Relaxed structures from a DFT study of the aqueous equilibrium [Ga(NH3)3(H2O)3]³⁺ + NH3 ⇌ [Ga(NH3)4(H2O)2]³⁺ + H2O

They can include metastable forms and fragments. Learned potentials proposed many of the starting structures.

A dissolved species (1 Ga, 16 H, 4 N and 2 O atoms, charge +3, singlet), relaxed in B3LYP-D4 in a continuum of water:
23
pbc="F F F"
Ga -0.009 -0.007 0.01
N -0.171 0.416 2.012
H -0.532 1.362 2.175
H -0.808 -0.229 2.493
H 0.729 0.354 2.5
N 1.01 -1.75 0.394
H 1.996 -1.571 0.614
H 0.618 -2.262 1.192
H 0.999 -2.396 -0.402
N 0.332 -0.131 -2.012
H 1.336 -0.128 -2.222
H -0.053 -0.989 -2.419
H -0.08 0.652 -2.529
N -1.861 -0.879 -0.15
H -1.812 -1.792 -0.616
H -2.31 -1.04 0.758
H -2.509 -0.304 -0.698
O 1.824 1.06 0.022
O -0.96 1.865 -0.277
H 2.308 1.19 0.855
H 1.843 1.919 -0.435
H -1.484 2 -1.085
H -0.406 2.659 -0.18

A dissolved species (1 Ga, 14 H, 4 N and 1 O atoms, charge +3, singlet), relaxed in B3LYP-D4 in a continuum of water:
20
pbc="F F F"
Ga 0.034 0.019 0.027
N 2.023 -0.091 0.5
H 2.294 0.607 1.203
H 2.622 0.065 -0.319
H 2.276 -1.01 0.882
N 0.091 1.891 -0.632
H -0.705 2.436 -0.28
H 0.045 1.925 -1.658
H 0.945 2.388 -0.354
N -0.624 -0.303 1.871
H -1.398 0.329 2.108
H 0.101 -0.176 2.586
H -0.981 -1.262 1.975
N 0.082 -1.479 -1.276
H 1 -1.933 -1.349
H -0.17 -1.153 -2.217
H -0.597 -2.208 -1.026
O -2.082 0.161 -0.447
H -2.643 -0.604 -0.231
H -2.313 0.398 -1.363

A dissolved species (1 Ga, 16 H, 4 N and 2 O atoms, charge +3, singlet), relaxed in B3LYP-D4 in a continuum of water:
23
pbc="F F F"
Ga 0.006 -0.015 0.011
N 0.73 1.555 -1.099
H 1.562 1.97 -0.666
H 0.044 2.309 -1.206
H 1.006 1.268 -2.044
N 1.711 -1.111 -0.334
H 2.557 -0.531 -0.336
H 1.67 -1.576 -1.247
H 1.862 -1.845 0.366
N 0.583 0.78 1.814
H 1.37 0.27 2.229
H -0.179 0.751 2.501
H 0.875 1.761 1.744
N -0.937 -1.61 0.897
H -0.963 -2.444 0.301
H -1.907 -1.389 1.143
H -0.469 -1.891 1.765
O -1.821 1.02 0.26
O -0.82 -0.714 -1.817
H -1.113 -0.06 -2.475
H -1.787 1.973 0.453
H -1.522 -1.386 -1.794
H -2.458 0.917 -0.468

A dissolved species (1 Ga, 16 H, 4 N and 2 O atoms, charge +3, singlet), relaxed in B3LYP-D4 in a continuum of water:
23
pbc="F F F"
Ga -0.017 0.008 -0.005
N 0.397 1.993 0.317
H 0.137 2.284 1.265
H -0.12 2.601 -0.328
H 1.39 2.223 0.202
N -0.607 0.203 -1.964
H 0.132 0.586 -2.563
H -1.42 0.818 -2.074
H -0.867 -0.706 -2.361
N -1.944 0.211 0.673
H -2.583 -0.492 0.288
H -2.336 1.126 0.423
H -1.997 0.135 1.694
N 1.897 -0.487 -0.568
H 1.918 -1.272 -1.228
H 2.369 0.295 -1.034
H 2.483 -0.754 0.229
O -0.397 -2.079 -0.089
O 0.509 -0.329 2.017
H 0.345 -2.688 0.069
H -1.144 -2.45 0.411
H 1.357 0.033 2.331
H 0.499 -1.26 2.296

A dissolved species (1 Ga, 16 H, 4 N and 2 O atoms, charge +3, singlet), relaxed in B3LYP-D4 in a continuum of water:
23
pbc="F F F"
Ga 0.008 0.007 -0.007
N 0.406 1.998 0.302
H 0.173 2.281 1.26
H -0.14 2.601 -0.324
H 1.391 2.243 0.157
N -0.614 0.185 -1.957
H 0.121 0.552 -2.57
H -1.417 0.815 -2.055
H -0.899 -0.719 -2.348
N -1.907 0.194 0.713
H -2.54 -0.528 0.354
H -2.323 1.098 0.462
H -1.934 0.131 1.736
N 1.924 -0.464 -0.575
H 1.94 -1.309 -1.155
H 2.359 0.284 -1.127
H 2.544 -0.641 0.222
O -0.312 -2.085 -0.126
O 0.551 -0.308 2.017
H 0.087 -2.64 0.566
H -1.213 -2.428 -0.258
H 1.457 -0.098 2.304
H 0.337 -1.171 2.411

A dissolved species (1 Ga, 16 H, 4 N and 2 O atoms, charge +3, singlet), relaxed in B3LYP-D4 in a continuum of water:
23
pbc="F F F"
Ga -0.024 0.005 -0.002
N 0.381 1.994 0.314
H 0.143 2.282 1.269
H -0.162 2.595 -0.316
H 1.367 2.239 0.172
N -0.591 0.191 -1.967
H 0.146 0.597 -2.554
H -1.417 0.789 -2.082
H -0.827 -0.719 -2.377
N -1.949 0.217 0.677
H -2.565 -0.53 0.342
H -2.367 1.102 0.372
H -1.993 0.205 1.701
N 1.901 -0.486 -0.529
H 1.942 -1.297 -1.156
H 2.371 0.284 -1.017
H 2.475 -0.715 0.288
O -0.508 -2.059 -0.074
O 0.497 -0.342 2.028
H 0.1 -2.69 -0.497
H -0.796 -2.483 0.753
H 1.3 0.094 2.364
H 0.577 -1.275 2.291

A dissolved species with 12 outer waters (1 Ga, 40 H, 4 N and 14 O atoms, charge +3, singlet), relaxed in B3LYP-D4 in a continuum of water:
59
pbc="F F F"
Ga -0.949 0.457 -0.2
N -0.127 2.349 -0.24
H -0.827 3.04 -0.547
H 0.673 2.407 -0.877
H 0.212 2.644 0.679
N -1.51 0.539 -2.195
H -0.699 0.601 -2.819
H -2.086 1.363 -2.393
H -2.054 -0.281 -2.501
N -2.788 1.192 0.379
H -2.855 1.269 1.397
H -3.554 0.583 0.069
H -2.952 2.129 -0.016
N 0.833 -0.459 -0.671
H 0.712 -1.23 -1.331
H 1.506 0.199 -1.09
H 1.285 -0.851 0.159
O -1.758 -1.461 -0.059
O -0.46 0.27 1.813
H -1.505 -1.932 0.779
H -2.752 -1.499 -0.167
H 0.461 0.612 2.04
H -0.455 -0.677 2.091
O 3.126 2.981 0.713
H 2.693 2.333 1.326
H 2.566 3.772 0.744
O -0.866 -3.388 -1.859
H -1.165 -2.645 -1.288
H -0.281 -2.984 -2.518
O 2.827 1.554 -1.569
H 2.969 2.161 -0.795
H 3.065 2.061 -2.359
O 2.546 1.589 4.936
H 1.927 1.169 5.554
H 2.493 2.535 5.145
O 1.996 1.058 2.293
H 2.502 0.236 2.06
H 2.183 1.235 3.247
O 4.35 -0.659 -0.915
H 3.841 0.125 -1.233
H 4.207 -1.344 -1.586
O -0.544 -2.464 2.083
H 0.062 -3.036 1.542
H -0.933 -3.031 2.766
O -3.146 -1.905 -3.113
H -3.558 -2.124 -3.963
H -2.52 -2.631 -2.929
O -4.305 -1.297 -0.719
H -4.09 -1.563 -1.645
H -4.963 -1.935 -0.402
O 3.345 -1.183 1.574
H 3.692 -1.07 0.653
H 2.805 -1.988 1.554
O 0.914 -3.933 0.326
H 0.369 -3.823 -0.485
H 1.781 -3.567 0.095
O -2.585 3.856 -0.995
H -2.823 4.715 -0.612
H -2.833 3.927 -1.931
